Relaxed structures from a DFT study of interstitial Hf near the interface of monoclinic HfO2(001) on amorphous SiO2

They can include metastable forms and reference structures, such as a clean host or a free molecule. Learned potentials proposed many of the starting structures, and made any amorphous part.

A periodic cell (Hf51O178Si39), relaxed in r2SCAN:
268
Lattice="11.4649 0 0 0.1224 11.5557 0 0 0 26.6217" pbc="T T T"
O 0.9 6.741 0.004
O 2.786 8.532 0.027
O 10.58 1.931 0.12
O 7.877 8.925 0.115
O 3.457 11.333 0.083
O 0.601 4.109 0.247
O 6.243 4.213 0.395
O 2.917 2.325 0.545
O 9.62 5.382 0.471
O 0.561 9.358 0.525
O 5.32 7.051 0.637
O 7.508 0.165 0.774
Hf 5.724 11.393 0.761
Hf 3.459 6.734 0.939
Hf 9.935 9.081 1.006
Hf 0.862 2.293 1.254
Hf 7.862 4.487 1.295
Hf 9.208 0.815 1.42
Hf 4.815 3.194 1.439
Hf 2.418 10.108 1.511
Hf 11.522 5.561 1.634
Hf 6.771 7.934 1.596
O 1.223 0.31 1.772
O 8.348 2.665 1.838
O 3.696 4.9 1.799
O 5.833 9.664 1.879
O 10.605 7.395 2.004
O 5.505 1.436 2.428
O 10.161 10.697 2.436
O 7.737 6.186 2.452
O 3.294 8.335 2.509
O 10.857 1.75 2.746
O 0.916 3.784 2.665
O 1.717 6.29 2.695
O 8.557 8.688 2.706
O 3.883 10.959 2.761
O 6.343 4.001 2.879
O 10.255 5.095 3.203
O 8.211 0.577 3.34
O 3.567 2.854 3.263
O 1.285 9.739 3.262
O 5.859 7.54 3.437
Hf 0.24 -0.001 3.653
Hf 7.173 2.273 3.733
Hf 2.635 4.615 3.699
Hf 9.466 7.002 3.701
Hf 4.846 9.328 3.731
Hf 3.992 1.039 4.048
Hf 1.775 7.93 4.098
Hf 8.673 10.306 4.104
Hf 10.88 3.336 4.194
Hf 6.322 5.681 4.182
O 1.956 0.79 4.414
O 6.651 10.026 4.447
O 8.875 3.04 4.531
O 4.336 5.369 4.499
O 11.232 7.536 4.543
O 5.883 1.299 5.069
O 8.221 5.931 5.117
O 3.646 8.233 5.129
O 10.566 10.546 5.054
O 1.338 3.627 5.153
O 11.162 1.47 5.344
O 4.374 10.709 5.342
O 6.617 3.771 5.421
O 2.059 6.073 5.371
O 8.958 8.383 5.363
O 3.613 2.018 5.931
O 1.37 8.957 5.898
O 8.285 11.27 5.949
O 10.509 4.397 5.964
O 5.955 6.601 6.049
Hf 1.608 1.73 6.301
Hf 10.863 8.608 6.333
Hf 6.279 10.948 6.303
Hf 8.49 4.048 6.366
Hf 3.929 6.344 6.37
Hf 9.914 0.401 6.715
Hf 5.331 2.738 6.737
Hf 3.11 9.639 6.732
Hf 0.79 5.054 6.796
Hf 7.707 7.337 6.793
O 2.139 11.424 7.037
O 8.979 2.225 7.138
O 4.371 4.525 7.146
O 6.718 9.109 7.098
O 11.328 6.851 7.232
O 10.889 10.257 7.644
O 6.22 1.03 7.675
O 1.663 3.338 7.734
O 8.581 5.645 7.777
O 4.008 7.946 7.754
O 4.782 10.507 7.931
O 0.109 1.276 7.952
O 7.027 3.613 8.014
O 2.447 5.909 8.03
O 9.354 8.181 8.026
O 8.843 0.071 8.529
O 2.006 9.28 8.497
O 4.292 2.424 8.561
O 11.157 4.694 8.623
O 6.669 7.02 8.684
Hf 7.919 1.857 8.915
Hf 5.668 8.794 8.942
Hf 1.092 11.096 8.877
Hf 3.325 4.197 8.983
Hf 10.234 6.503 9.069
Hf 4.71 0.581 9.293
Hf 0.168 2.881 9.38
Hf 7.102 5.194 9.448
Hf 9.383 9.813 9.357
Hf 2.495 7.545 9.452
O 2.71 0.236 9.666
O 7.392 9.526 9.722
O 9.644 2.424 9.875
O 5.095 4.88 9.865
O 0.533 7.086 9.92
O 11.264 10.111 10.203
O 6.598 0.821 10.262
O 2.03 3.16 10.313
O 8.968 5.372 10.412
O 4.43 7.719 10.388
O 0.462 0.975 10.543
O 7.338 3.277 10.546
O 5.138 10.217 10.516
O 2.827 5.589 10.638
O 9.691 7.908 10.719
O 4.321 1.594 11.08
O 2.112 8.83 11.103
O 8.97 10.933 11.141
O 11.257 3.854 11.265
Hf 2.313 1.192 11.531
O 6.711 6.094 11.518
Hf 9.218 3.605 11.6
Hf 4.704 5.905 11.637
Hf 7.06 10.441 11.609
Hf 0.114 8.238 11.708
Hf 6.134 2.175 11.802
Hf 10.753 11.52 11.829
Hf 3.855 9.453 11.903
Hf 1.556 4.576 12.041
Hf 8.409 7.002 12.371
O 7.522 8.733 12.364
O 3.027 11.127 12.359
O 5.002 3.835 12.489
O 1.46 6.873 12.578
O 11.009 9.82 12.71
O 9.64 1.641 12.795
O 2.534 2.869 12.848
O 7.214 0.645 12.884
O 4.008 7.702 13.007
O 0.698 0.653 13.137
O 7.606 3.053 13.06
O 9.357 4.913 13.097
O 5.455 10.482 13.1
O 10.474 7.056 13.171
O 3.283 5.385 13.279
Si 3.994 3.071 13.54
O 4.778 1.571 13.61
Si 2.713 6.879 13.599
Si 8.252 1.685 13.653
O 0.481 4.772 13.667
Si 10.588 5.571 13.943
Si 5.025 0.024 14.254
O 8.03 6.882 14.341
O 1.6 9.826 14.267
Si 0.828 11.291 14.46
O 3.868 3.49 15.049
O 10.776 11.034 15.031
O 2.294 7.407 15.076
O 3.919 11.027 15.108
O 8.209 1.655 15.276
O 6.139 0.229 15.394
O 8.934 9.101 15.417
O 10.393 5.386 15.54
Si 1.588 8.799 15.536
O 1.508 0.422 15.711
Si 8.198 7.667 15.722
O 11.494 8.64 15.915
Si 10.304 9.762 15.935
Si 6.889 1.377 16.232
Si 2.878 11.129 16.325
O 6.003 2.741 16.405
O 6.752 7.878 16.394
Si 4.611 3.589 16.465
O 4.772 5.176 16.713
O 2.402 9.606 16.7
O 9.027 6.948 16.948
Si 10.234 5.882 17.069
O 10.093 10.275 17.433
O 3.549 2.999 17.514
O 3.374 0.343 17.591
O 0.143 6.585 17.562
O 7.191 0.782 17.702
O 4.565 7.705 17.652
Si 6.078 8.307 17.783
Si 4.194 6.138 17.889
O 6.31 9.893 17.895
O 2.614 5.989 18.086
O 9.961 4.731 18.217
Si 3.053 1.737 18.372
O 1.472 1.813 18.657
Si 7.016 11.09 18.725
Si 1.196 6.342 18.756
Si 10.034 10.586 19.001
O 4.975 5.603 19.203
O 6.643 7.65 19.174
O 10.728 0.387 19.276
O 8.452 10.701 19.388
O 3.945 1.773 19.701
Si 10.674 4.391 19.671
O 0.657 5.119 19.663
O 1.316 7.662 19.663
Si 0.332 1.488 19.77
O 10.769 9.402 19.831
O 10.902 2.821 19.939
O 5.921 11.417 19.864
Si 6.109 6.386 20.035
O 7.346 5.42 20.36
O 1.865 10.064 20.434
Si 0.716 8.912 20.463
Si 4.798 0.826 20.682
O 9.799 4.946 20.925
O 1.114 0.923 21.085
O 5.359 6.781 21.434
O 3.656 0.022 21.543
O 5.827 1.756 21.498
Si 2.18 11.231 21.533
Si 8.334 5.019 21.58
O 0.448 8.537 22.024
O 7.883 3.533 22.128
O 5.418 4.208 22.189
Si 6.396 2.937 22.417
Si 5.043 5.726 22.612
O 8.179 6.175 22.734
Si 1.006 3.699 22.955
O 1.697 10.629 22.986
O 3.548 5.616 23.188
Si 0.677 9.399 23.369
O 6.329 2.265 23.908
O 5.865 6.171 23.925
Si 7.344 6.768 24.012
O 10.748 9.936 23.96
O 7.225 8.369 24.172
O 10.221 0.849 24.378
O 11.338 3.192 24.417
O 2.256 3.724 24.4
O 1.235 8.421 24.544
Si 3.477 4.764 24.584
O 10.453 5.796 24.583
O 8.298 10.631 24.574
O 3.765 1.432 24.66
Si 9.848 10.931 24.845
Si 5.122 2.304 24.967
O 4.72 3.87 25.022
Hf 0.741 5.094 25.077
Si 11.195 1.813 25.205
Si 7.3 9.563 25.287
O 7.977 6.227 25.409
O 1.226 1.206 25.653
O 2.999 5.776 25.739
O 5.939 10.306 25.702
Si 9.562 6.372 25.756
Si 2.849 1.153 25.977
O 10.037 7.881 26.022
Si 1.247 8.267 26.15
O 5.449 1.792 26.473
O 10.014 10.865 26.466

A periodic cell (Hf51O178Si39, charge +2), relaxed in r2SCAN:
268
Lattice="11.4649 0 0 0.1224 11.5557 0 0 0 26.6217" pbc="T T T"
O 0.502 4.078 0.038
O 2.932 8.61 0.002
O 10.447 1.802 0.091
O 7.862 8.881 0.109
O 1.233 6.725 0.19
O 3.617 11.278 0.217
O 9.652 5.259 0.542
O 0.62 9.296 0.484
O 7.384 0.249 0.569
O 2.807 2.436 0.693
O 5.485 6.934 0.687
Hf 3.552 6.752 0.909
Hf 10.016 9.018 0.996
Hf 5.631 11.436 0.952
Hf 7.731 4.508 1.102
Hf 0.786 2.209 1.171
Hf 9.092 0.769 1.358
Hf 2.432 10.08 1.536
Hf 4.51 3.174 1.569
Hf 0.159 5.559 1.596
O 1.215 0.293 1.725
O 8.28 2.742 1.688
Hf 6.834 7.924 1.666
O 5.851 9.664 1.847
O 3.652 4.955 1.871
O 10.656 7.344 1.976
O 5.435 1.416 2.354
O 7.767 6.104 2.376
O 10.108 10.694 2.376
O 0.943 3.747 2.539
O 3.297 8.332 2.523
O 10.809 1.734 2.699
O 6.27 4.03 2.663
O 8.614 8.643 2.693
O 1.661 6.27 2.837
O 3.918 10.943 2.789
O 8.102 0.577 3.231
O 10.367 5.118 3.23
O 3.586 2.869 3.346
O 1.27 9.745 3.251
O 5.897 7.544 3.455
Hf 0.213 0.01 3.638
Hf 7.151 2.331 3.67
Hf 9.519 6.962 3.71
Hf 2.578 4.663 3.786
Hf 4.842 9.308 3.768
Hf 3.958 0.999 4.127
Hf 10.876 3.336 4.145
Hf 1.767 7.945 4.133
Hf 8.664 10.303 4.091
Hf 6.312 5.662 4.172
O 1.935 0.777 4.404
O 8.855 3.045 4.445
O 6.649 10.024 4.425
O 4.327 5.377 4.498
O 11.232 7.565 4.55
O 5.883 1.333 5.011
O 10.553 10.559 5.012
O 1.314 3.627 5.119
O 8.224 5.93 5.068
O 3.653 8.246 5.144
O 11.152 1.47 5.317
O 6.601 3.785 5.318
O 2.069 6.076 5.417
O 8.956 8.396 5.35
O 4.384 10.721 5.353
O 10.499 4.368 5.944
O 1.367 8.966 5.912
O 8.283 11.297 5.893
O 3.596 1.993 5.955
O 5.966 6.591 6.026
Hf 1.574 1.73 6.323
Hf 8.488 4.059 6.337
Hf 6.292 10.954 6.313
Hf 3.937 6.351 6.404
Hf 10.85 8.621 6.354
Hf 9.905 0.416 6.712
Hf 5.329 2.751 6.732
Hf 0.765 5.058 6.82
Hf 7.708 7.35 6.787
Hf 3.104 9.647 6.77
O 2.132 11.434 7.035
O 8.96 2.233 7.096
O 4.375 4.528 7.135
O 6.723 9.127 7.086
O 11.321 6.857 7.226
O 6.215 1.039 7.642
O 10.885 10.275 7.631
O 1.658 3.338 7.722
O 8.58 5.649 7.733
O 4.012 7.952 7.763
O 0.096 1.286 7.943
O 4.786 10.514 7.934
O 7.015 3.626 7.962
O 2.452 5.907 8.045
O 9.353 8.194 8.024
O 8.823 0.079 8.503
O 2.009 9.295 8.511
O 4.308 2.442 8.551
O 11.159 4.707 8.617
O 6.676 7.037 8.663
Hf 7.915 1.875 8.904
Hf 1.09 11.113 8.896
Hf 3.333 4.21 9.002
Hf 5.673 8.809 8.96
Hf 10.231 6.521 9.085
Hf 4.703 0.597 9.301
Hf 0.167 2.894 9.394
Hf 7.102 5.21 9.437
Hf 9.382 9.83 9.374
Hf 2.499 7.551 9.482
O 2.705 0.268 9.662
O 7.394 9.54 9.728
O 9.639 2.443 9.846
O 5.099 4.902 9.86
O 0.533 7.091 9.928
O 6.599 0.848 10.247
O 11.267 10.13 10.204
O 2.037 3.183 10.315
O 8.975 5.365 10.361
O 4.445 7.742 10.389
O 7.332 3.298 10.52
O 5.141 10.242 10.52
O 0.463 0.997 10.553
O 2.841 5.613 10.654
O 9.69 7.921 10.727
O 4.322 1.618 11.08
O 2.122 8.831 11.116
O 8.981 10.957 11.139
O 11.26 3.867 11.258
O 6.729 6.12 11.509
Hf 2.317 1.222 11.553
Hf 9.217 3.63 11.586
Hf 7.063 10.478 11.617
Hf 4.72 5.924 11.654
Hf 0.116 8.243 11.729
Hf 6.134 2.205 11.802
Hf 3.868 9.472 11.917
Hf 10.768 11.535 11.856
Hf 1.562 4.597 12.061
O 3.024 11.143 12.342
Hf 8.394 7.045 12.424
O 7.516 8.777 12.383
O 5.017 3.872 12.494
O 1.466 6.883 12.604
O 11.026 9.83 12.718
O 9.653 1.667 12.781
O 7.223 0.678 12.876
O 2.557 2.901 12.869
O 7.622 3.08 13.039
O 4.027 7.701 12.997
O 9.339 4.963 13.065
O 5.454 10.528 13.103
O 0.721 0.683 13.159
O 10.47 7.086 13.193
O 3.288 5.395 13.298
O 4.804 1.621 13.62
Si 8.268 1.715 13.645
Si 4.014 3.126 13.572
Si 2.729 6.896 13.615
O 0.459 4.78 13.66
Si 10.572 5.587 13.939
Si 5.054 0.072 14.267
O 1.641 9.873 14.289
O 8.018 6.939 14.387
Si 0.871 11.337 14.499
O 10.815 11.061 15.047
O 3.919 3.548 15.086
O 2.34 7.448 15.087
O 3.944 11.103 15.128
O 8.242 1.69 15.265
O 6.183 0.256 15.395
O 10.359 5.373 15.527
O 8.995 9.119 15.472
Si 1.645 8.843 15.558
O 1.542 0.461 15.76
Si 8.225 7.707 15.78
O 0.092 8.676 15.955
Si 10.365 9.793 15.97
Si 6.934 1.404 16.236
O 6.05 2.764 16.42
Si 2.927 11.178 16.367
Si 4.666 3.618 16.508
O 6.803 7.981 16.478
O 2.467 9.646 16.72
O 4.861 5.192 16.809
O 9.039 6.933 16.981
Si 10.241 5.859 17.061
O 0.162 6.549 17.53
O 10.181 10.328 17.466
O 3.447 0.367 17.643
O 3.614 3.014 17.565
O 7.247 0.814 17.706
O 4.588 7.746 17.674
Si 6.079 8.388 17.845
Si 4.226 6.181 17.933
O 6.257 9.981 17.989
O 2.642 5.997 18.06
O 9.999 4.689 18.202
Si 3.149 1.756 18.443
Si 1.221 6.338 18.722
O 1.571 1.788 18.76
Si 7.061 11.155 18.76
Si 10.075 10.586 19.037
O 4.938 5.721 19.317
O 6.627 7.753 19.258
O 10.812 0.35 19.387
O 8.495 10.725 19.396
Si 10.725 4.371 19.647
O 1.334 7.673 19.613
O 0.693 5.127 19.658
Si 0.398 1.48 19.836
O 4.051 1.83 19.783
O 10.734 9.353 19.868
O 5.946 0.008 19.97
O 10.982 2.818 19.98
Si 6.125 6.472 20.101
O 7.378 5.495 20.334
Si 0.704 8.879 20.447
O 1.784 10.097 20.411
Si 4.833 0.835 20.778
O 9.831 4.907 20.898
O 1.163 0.989 21.211
Si 8.352 4.956 21.495
Si 2.165 11.206 21.528
O 3.771 11.495 21.475
O 5.473 6.806 21.577
O 5.708 1.635 21.898
O 7.827 3.468 21.957
O 0.518 8.45 22.013
O 5.329 4.171 22.054
Si 6.359 2.99 22.454
Si 5.035 5.657 22.616
O 8.265 6.007 22.764
O 1.707 10.573 22.987
O 3.525 5.65 23.151
Si 0.734 9.296 23.365
O 5.935 5.792 23.977
Si 7.386 6.477 24.037
O 10.784 9.786 23.959
O 6.5 2.824 24.099
Si 4.767 10.233 24.086
O 4.061 0.192 24.232
O 10.075 0.688 24.299
O 1.661 4.409 24.327
O 7.205 8.062 24.26
O 10.903 3.094 24.429
Si 3.168 4.904 24.542
O 8.278 10.377 24.469
O 1.334 8.368 24.558
O 4.021 3.448 24.795
O 10.774 5.62 24.784
Si 9.809 10.748 24.783
Si 0.246 4.344 25.057
Si 10.98 1.675 25.158
Si 5.545 3.062 25.349
Si 7.323 9.34 25.251
O 8.117 5.898 25.394
O 1.093 1.334 25.499
O 5.872 10.133 25.46
Hf 3.118 1.218 25.626
O 3.484 5.796 25.8
Si 9.679 6.206 25.81
O 10.031 7.737 26.022
Si 1.403 8.204 26.157
O 5.111 1.767 26.278
O 9.943 10.746 26.409
O 6.085 4.004 26.57

A periodic cell (Hf51O178Si39, charge +1, net moment 1 μB), relaxed in r2SCAN:
268
Lattice="11.4649 0 0 0.1224 11.5557 0 0 0 26.6217" pbc="T T T"
O 0.503 4.08 0.022
O 2.923 8.586 0.046
O 10.443 1.823 0.081
O 7.859 8.901 0.122
O 1.202 6.718 0.178
O 3.708 11.269 0.361
O 7.455 0.319 0.518
O 9.636 5.253 0.531
O 0.617 9.287 0.502
O 2.796 2.386 0.661
O 5.482 6.923 0.721
Hf 3.548 6.727 0.926
Hf 5.725 11.401 0.89
Hf 10.021 9.014 0.989
Hf 0.817 2.188 1.133
Hf 7.716 4.49 1.109
Hf 9.137 0.779 1.361
Hf 4.495 3.094 1.522
Hf 0.153 5.545 1.577
Hf 2.457 10.059 1.554
O 1.214 0.266 1.726
O 8.297 2.743 1.717
Hf 6.837 7.927 1.67
O 3.646 4.901 1.84
O 5.878 9.68 1.904
O 10.647 7.328 1.977
O 5.442 1.377 2.366
O 7.765 6.098 2.381
O 10.114 10.681 2.383
O 0.941 3.731 2.519
O 3.312 8.301 2.553
O 10.821 1.715 2.698
O 6.269 4.013 2.668
O 8.619 8.633 2.705
O 1.671 6.251 2.82
O 3.86 10.882 2.9
O 8.1 0.557 3.227
O 10.366 5.1 3.226
O 3.571 2.826 3.33
O 1.259 9.713 3.261
O 5.911 7.53 3.471
Hf 0.345 11.542 3.628
Hf 7.144 2.31 3.658
Hf 9.521 6.945 3.702
Hf 2.589 4.627 3.752
Hf 4.852 9.291 3.796
Hf 3.963 0.974 4.122
Hf 10.878 3.316 4.124
Hf 1.775 7.922 4.128
Hf 8.669 10.295 4.086
Hf 6.314 5.643 4.155
O 1.932 0.76 4.419
O 8.856 3.022 4.451
O 4.327 5.361 4.487
O 6.662 10.004 4.457
O 11.236 7.542 4.552
O 5.885 1.314 5.024
O 10.556 10.539 5.018
O 1.313 3.606 5.105
O 8.223 5.909 5.069
O 3.654 8.223 5.165
O 11.148 1.455 5.321
O 6.6 3.767 5.32
O 2.07 6.051 5.411
O 8.96 8.373 5.359
O 4.403 10.699 5.399
O 10.501 4.353 5.938
O 1.372 8.947 5.919
O 8.292 11.291 5.899
O 3.597 1.981 5.957
O 5.967 6.57 6.03
Hf 1.576 1.715 6.311
Hf 8.492 4.04 6.324
Hf 10.854 8.606 6.346
Hf 6.304 10.938 6.325
Hf 3.938 6.334 6.393
Hf 9.912 0.402 6.706
Hf 5.33 2.732 6.723
Hf 0.766 5.042 6.8
Hf 7.708 7.33 6.778
Hf 3.108 9.63 6.773
O 2.135 11.42 7.045
O 8.966 2.22 7.104
O 4.374 4.51 7.134
O 6.73 9.108 7.102
O 11.321 6.84 7.225
O 10.888 10.262 7.635
O 6.218 1.029 7.654
O 1.658 3.33 7.716
O 8.582 5.635 7.733
O 4.014 7.934 7.773
O 0.1 1.275 7.947
O 7.017 3.613 7.963
O 2.453 5.896 8.043
O 9.357 8.18 8.03
O 4.793 10.496 7.959
O 8.824 0.065 8.508
O 2.01 9.281 8.52
O 4.306 2.426 8.553
O 11.158 4.693 8.615
O 6.679 7.02 8.67
Hf 7.918 1.861 8.9
Hf 1.092 11.099 8.893
Hf 3.333 4.196 8.991
Hf 5.678 8.793 8.965
Hf 10.235 6.506 9.076
Hf 4.707 0.585 9.301
Hf 0.169 2.883 9.384
Hf 7.105 5.193 9.425
Hf 9.384 9.818 9.369
Hf 2.503 7.536 9.475
O 2.708 0.25 9.67
O 7.398 9.526 9.736
O 9.642 2.431 9.853
O 5.1 4.89 9.859
O 0.534 7.082 9.927
O 11.266 10.115 10.208
O 6.6 0.834 10.254
O 2.035 3.169 10.312
O 8.973 5.356 10.363
O 4.445 7.726 10.396
O 7.334 3.285 10.52
O 5.147 10.226 10.533
O 0.464 0.983 10.552
O 2.839 5.599 10.652
O 9.691 7.907 10.732
O 4.324 1.609 11.083
O 2.123 8.825 11.117
O 8.982 10.947 11.143
O 11.261 3.861 11.258
Hf 2.317 1.211 11.548
O 6.729 6.11 11.515
Hf 9.219 3.623 11.582
Hf 4.721 5.915 11.647
Hf 7.064 10.466 11.621
Hf 0.117 8.238 11.723
Hf 6.136 2.194 11.8
Hf 3.864 9.465 11.92
Hf 10.766 11.525 11.852
Hf 1.561 4.588 12.054
Hf 8.4 7.034 12.412
O 7.519 8.765 12.388
O 3.029 11.14 12.354
O 5.017 3.861 12.493
O 1.466 6.877 12.6
O 11.029 9.824 12.722
O 9.653 1.657 12.785
O 7.224 0.671 12.882
O 2.554 2.893 12.864
O 7.622 3.074 13.038
O 4.026 7.701 13.006
O 9.345 4.952 13.068
O 5.458 10.518 13.113
O 0.719 0.679 13.156
O 10.475 7.078 13.192
O 3.289 5.392 13.294
O 4.798 1.611 13.622
Si 8.268 1.71 13.645
Si 4.011 3.115 13.565
Si 2.728 6.891 13.613
O 0.464 4.774 13.661
Si 10.576 5.581 13.939
Si 5.051 0.065 14.271
O 1.639 9.872 14.29
O 8.029 6.933 14.382
Si 0.869 11.335 14.495
O 3.907 3.54 15.077
O 2.331 7.445 15.085
O 3.947 11.09 15.137
O 10.816 11.066 15.052
O 8.239 1.693 15.267
O 6.178 0.265 15.4
O 10.364 5.373 15.53
O 8.989 9.131 15.458
Si 1.638 8.841 15.557
O 1.544 0.463 15.753
Si 8.229 7.712 15.767
O 11.549 8.678 15.95
Si 10.358 9.796 15.969
Si 6.926 1.417 16.236
O 6.046 2.781 16.408
Si 2.922 11.177 16.369
Si 4.655 3.627 16.496
O 6.805 7.974 16.465
O 2.455 9.646 16.722
O 4.837 5.205 16.784
O 9.055 6.956 16.972
Si 10.249 5.875 17.059
O 0.177 6.558 17.521
O 10.167 10.319 17.469
O 3.434 0.373 17.644
O 3.608 3.021 17.554
O 7.232 0.836 17.711
O 4.591 7.759 17.661
Si 6.085 8.398 17.831
Si 4.231 6.194 17.925
O 6.272 9.991 17.957
O 2.649 6.019 18.082
O 9.995 4.722 18.211
Si 3.14 1.767 18.439
O 1.558 1.814 18.74
Si 1.222 6.364 18.73
Si 7.046 11.168 18.757
Si 10.064 10.608 19.037
O 6.63 7.774 19.245
O 4.97 5.723 19.287
O 10.797 0.382 19.354
O 8.483 10.751 19.394
O 1.317 7.707 19.607
Si 10.717 4.406 19.659
O 0.689 5.156 19.666
Si 0.383 1.509 19.817
O 4.046 1.847 19.771
O 10.726 9.39 19.886
O 6.028 11.548 19.95
O 10.969 2.847 19.967
Si 6.134 6.49 20.093
O 7.396 5.53 20.331
O 1.779 10.13 20.402
Si 0.701 8.911 20.458
Si 4.83 0.858 20.779
O 9.835 4.944 20.913
O 1.143 1.023 21.189
Si 8.354 5.008 21.518
Si 2.149 11.245 21.521
O 3.75 11.543 21.475
O 5.46 6.826 21.552
O 5.755 1.679 21.829
O 7.833 3.527 21.987
O 5.328 4.198 22.045
O 0.532 8.48 22.021
Si 6.361 3.02 22.461
Si 5.029 5.684 22.607
O 8.261 6.087 22.759
O 1.663 10.631 22.972
O 3.519 5.696 23.134
Si 0.729 9.33 23.38
O 5.934 5.827 23.957
Si 7.369 6.537 24.04
O 10.764 9.801 23.952
O 6.494 2.829 24.095
O 4.333 0.505 24.151
Si 4.531 10.383 24.205
O 10.052 0.702 24.299
O 1.663 4.465 24.315
O 7.15 8.111 24.285
O 10.925 3.096 24.405
Si 3.176 4.947 24.535
O 8.26 10.398 24.486
O 1.323 8.394 24.568
O 4.05 3.538 24.782
O 10.753 5.614 24.774
Si 9.792 10.761 24.789
Si 0.253 4.354 25.042
Si 10.978 1.681 25.146
Si 5.519 3.048 25.34
Si 7.272 9.394 25.274
O 8.103 5.934 25.381
O 1.073 1.32 25.501
Hf 3.11 1.031 25.585
O 5.863 10.192 25.584
O 3.469 5.869 25.78
Si 9.667 6.207 25.803
O 10.027 7.736 26.023
Si 1.402 8.204 26.166
O 5.089 1.784 26.314
O 9.964 10.748 26.412
O 6.098 3.986 26.567
